Relaxed crystal structures

CaY2PtAs3 (P63/mmc), relaxed in r2SCAN:
{"group": "P6_3/mmc", "cell": {"a": 4.227, "c": 21.346}, "sites": [["Ca", "2a", 0, 0, 0], ["Y", "4f", "1/3", "2/3", 0.6527], ["Pt", "2c", "1/3", "2/3", 0.25], ["As", "4f", "1/3", "2/3", 0.0829], ["As", "2b", 0, 0, 0.25]]}

CaYCuAs2 (R3m), relaxed in r2SCAN:
{"group": "R3m", "cell": {"a": 4.155, "c": 43.887}, "sites": [["Ca", "3a", 0, 0, 0.2038], ["Ca", "3a", 0, 0, 0.2948], ["Y", "3a", 0, 0, 0.7019], ["Y", "3a", 0, 0, 0.1112], ["Cu", "3a", 0, 0, 0.488], ["Cu", "3a", 0, 0, 0.9156], ["As", "3a", 0, 0, -0.0002], ["As", "3a", 0, 0, 0.4094], ["As", "3a", 0, 0, 0.823], ["As", "3a", 0, 0, 0.5796]]}

SrYCuAs2 (R3m), relaxed in r2SCAN:
{"group": "R3m", "cell": {"a": 4.215, "c": 45.61}, "sites": [["Sr", "3a", 0, 0, 0.1975], ["Sr", "3a", 0, 0, 0.2924], ["Y", "3a", 0, 0, 0.7003], ["Y", "3a", 0, 0, 0.1058], ["Cu", "3a", 0, 0, 0.4781], ["Cu", "3a", 0, 0, 0.9106], ["As", "3a", 0, 0, 0.0007], ["As", "3a", 0, 0, 0.4065], ["As", "3a", 0, 0, 0.8159], ["As", "3a", 0, 0, 0.5762]]}

BaYCuAs2 (R3m), relaxed in r2SCAN:
{"group": "R3m", "cell": {"a": 4.279, "c": 47.423}, "sites": [["Ba", "3a", 0, 0, 0.1903], ["Ba", "3a", 0, 0, 0.2892], ["Y", "3a", 0, 0, 0.698], ["Y", "3a", 0, 0, 0.0996], ["Cu", "3a", 0, 0, 0.4675], ["Cu", "3a", 0, 0, 0.9051], ["As", "3a", 0, 0, 0.0003], ["As", "3a", 0, 0, 0.4025], ["As", "3a", 0, 0, 0.8075], ["As", "3a", 0, 0, 0.5712]]}

SrY3Pt2As4 (R3m), relaxed in r2SCAN:
{"group": "R3m", "cell": {"a": 4.229, "c": 45.228}, "sites": [["Sr", "3a", 0, 0, 0.2919], ["Y", "3a", 0, 0, 0.7004], ["Y", "3a", 0, 0, 0.1071], ["Y", "3a", 0, 0, 0.1964], ["Pt", "3a", 0, 0, 0.4874], ["Pt", "3a", 0, 0, 0.9028], ["As", "3a", 0, 0, 0.0002], ["As", "3a", 0, 0, 0.4064], ["As", "3a", 0, 0, 0.8162], ["As", "3a", 0, 0, 0.5754]]}

SrY3Pt2As4 (R3m), relaxed in PBEsol:
{"group": "R3m", "cell": {"a": 4.214, "c": 44.142}, "sites": [["Sr", "3a", 0, 0, 0.2919], ["Y", "3a", 0, 0, 0.7015], ["Y", "3a", 0, 0, 0.108], ["Y", "3a", 0, 0, 0.1966], ["Pt", "3a", 0, 0, 0.487], ["Pt", "3a", 0, 0, 0.9034], ["As", "3a", 0, 0, 0.0011], ["As", "3a", 0, 0, 0.4067], ["As", "3a", 0, 0, 0.8162], ["As", "3a", 0, 0, 0.5757]]}
